Relaxed crystal structures

ThRh5As2 (Immm), relaxed in r2SCAN:
{"group": "Immm", "cell": {"a": 3.94, "b": 6.91, "c": 9.723}, "sites": [["Th", "2a", 0, 0, 0], ["Rh", "2d", 0.5, 0, 0.5], ["Rh", "8l", 0, 0.2006, 0.3576], ["As", "4j", 0.5, 0, 0.2572]]}

Th2Rh2Hg (P4/mbm), relaxed in r2SCAN:
{"group": "P4/mbm", "cell": {"a": 7.753, "c": 3.752}, "sites": [["Th", "4g", 0.1721, 0.6721, 0], ["Rh", "4h", 0.3678, 0.8678, 0.5], ["Hg", "2b", 0, 0, 0.5]]}

Th3Rh7Be2 (R-3m), relaxed in r2SCAN:
{"group": "R-3m", "cell": {"a": 5.414, "c": 23.491}, "sites": [["Th", "3a", 0, 0, 0], ["Th", "6c", 0, 0, 0.1425], ["Rh", "3b", 0, 0, 0.5], ["Be", "6c", 0, 0, 0.3338], ["Rh", "18h", 0.4993, 0.5007, 0.0732]]}

ThRhIn (P-62m), relaxed in r2SCAN:
{"group": "P-62m", "cell": {"a": 7.64, "c": 4.022}, "sites": [["Th", "3f", 0.4132, 0, 0], ["Rh", "1a", 0, 0, 0], ["Rh", "2d", "1/3", "2/3", 0.5], ["In", "3g", 0.7526, 0, 0.5]]}

ThRhSn (P-62m), relaxed in LDA:
{"group": "P-62m", "cell": {"a": 7.408, "c": 4.064}, "sites": [["Th", "3f", 0.4139, 0, 0], ["Rh", "1a", 0, 0, 0], ["Rh", "2d", "1/3", "2/3", 0.5], ["Sn", "3g", 0.7501, 0, 0.5]]}
